Relaxed surfaces of Ag3PO4 (P-43n)

Miller indices refer to the conventional cell with roughly a = 6.0 Å. A slab's termination, or an adsorbate's site, needn't be the most stable one. Unless it was free, the lattice is the bulk crystal's, which may come from another functional.

A (110) slab (12 Ag, 16 O and 4 P atoms), relaxed in r2SCAN with the first 10 atoms held:
32
Lattice="6.0192 0 0 0 8.5124 0 0 0 22.9124" pbc="T T F"
Ag 0 1.064 9.138
Ag 3.01 3.192 9.138
O 3.905 0 9.34
O 0.896 4.256 9.34
Ag 1.505 6.384 10.202
Ag 4.514 6.384 10.202
O 0.896 0 11.064
O 3.905 4.256 11.064
Ag 3.01 1.064 11.266
Ag 0 3.192 11.266
Ag 3.67 2.492 6.464
O 1.1 4.516 6.812
O 4.047 8.509 6.822
Ag 3.075 5.184 7.237
Ag 0.006 7.546 7.263
O 5.429 2.896 7.839
P 3.073 0.021 8.018
O 2.216 1.314 7.981
P 0.135 4.249 7.971
O 5.077 5.397 8.003
O 2.113 7.307 7.996
P 0.064 0.022 12.386
O 5.229 1.317 12.424
P 3.14 4.252 12.431
O 2.052 5.39 12.388
O 5.12 7.311 12.406
O 2.43 2.893 12.571
Ag 3.013 7.539 13.138
Ag 0.058 5.183 13.167
O 4.096 4.544 13.592
O 1.037 8.505 13.582
Ag 0.673 2.487 13.941

A (110) slab (12 Ag, 16 O and 4 P atoms), relaxed in r2SCAN with the first 11 atoms held:
32
Lattice="6.0192 0 0 0 8.5124 0 0 0 22.9124" pbc="T T F"
Ag 3.67 2.492 6.468
O 1.1 4.516 6.816
O 4.047 8.509 6.826
Ag 3.075 5.184 7.241
Ag 0.006 7.546 7.267
O 5.429 2.896 7.843
P 3.073 0.021 8.022
O 2.216 1.314 7.985
P 0.135 4.249 7.975
O 5.077 5.397 8.007
O 2.113 7.307 8
Ag 0.108 1.094 9.133
Ag 3.104 3.149 9.246
O 0.892 4.269 9.352
O 3.884 8.496 9.369
Ag 1.069 6.281 10.215
Ag 4.066 6.492 10.272
Ag 5.948 3.105 11.042
O 3.818 4.446 11.027
O 0.821 8.295 10.969
Ag 3.012 1.157 11.171
O 5.259 1.309 12.22
P 0.07 0.002 12.327
O 2.379 2.921 12.409
P 3.157 4.252 12.444
O 5.14 7.324 12.587
O 2.163 5.426 12.684
Ag 0.092 5.146 13.072
Ag 3.031 7.654 13.096
O 1.106 0.153 13.46
O 4.239 4.257 13.527
Ag 0.596 2.539 13.833

A (110) slab with H added as an adsorbate (12 Ag, 1 H, 16 O and 4 P atoms, net moment 1 μB), relaxed in r2SCAN with the first 11 atoms held:
33
Lattice="6.0192 0 0 0 8.5124 0 0 0 22.9124" pbc="T T F"
Ag 3.67 2.492 6.468
O 1.1 4.516 6.816
O 4.047 8.509 6.826
Ag 3.075 5.184 7.241
Ag 0.006 7.546 7.267
O 5.429 2.896 7.843
P 3.073 0.021 8.022
O 2.216 1.314 7.985
P 0.135 4.249 7.975
O 5.077 5.397 8.007
O 2.113 7.307 8
Ag 0.056 1.112 9.16
Ag 2.993 3.05 9.324
O 0.902 4.319 9.338
O 3.897 8.447 9.357
Ag 4.315 6.215 10.155
Ag 1.391 6.473 10.159
Ag 0.095 3.183 11.033
O 0.795 0 11.092
O 3.671 4.117 11.194
Ag 3.364 1.07 11.254
Ag 5.978 5.629 12.384
P 0.191 0.264 12.493
O 5.534 1.635 12.517
Ag 3.059 7.066 12.53
P 3.237 3.964 12.703
O 2.607 2.559 12.881
O 5.278 7.695 13.004
O 2.143 5.018 13.056
O 1.424 0.271 13.535
H 1.939 1.112 13.463
O 4.441 4.236 13.605
Ag 0.476 3.34 13.924
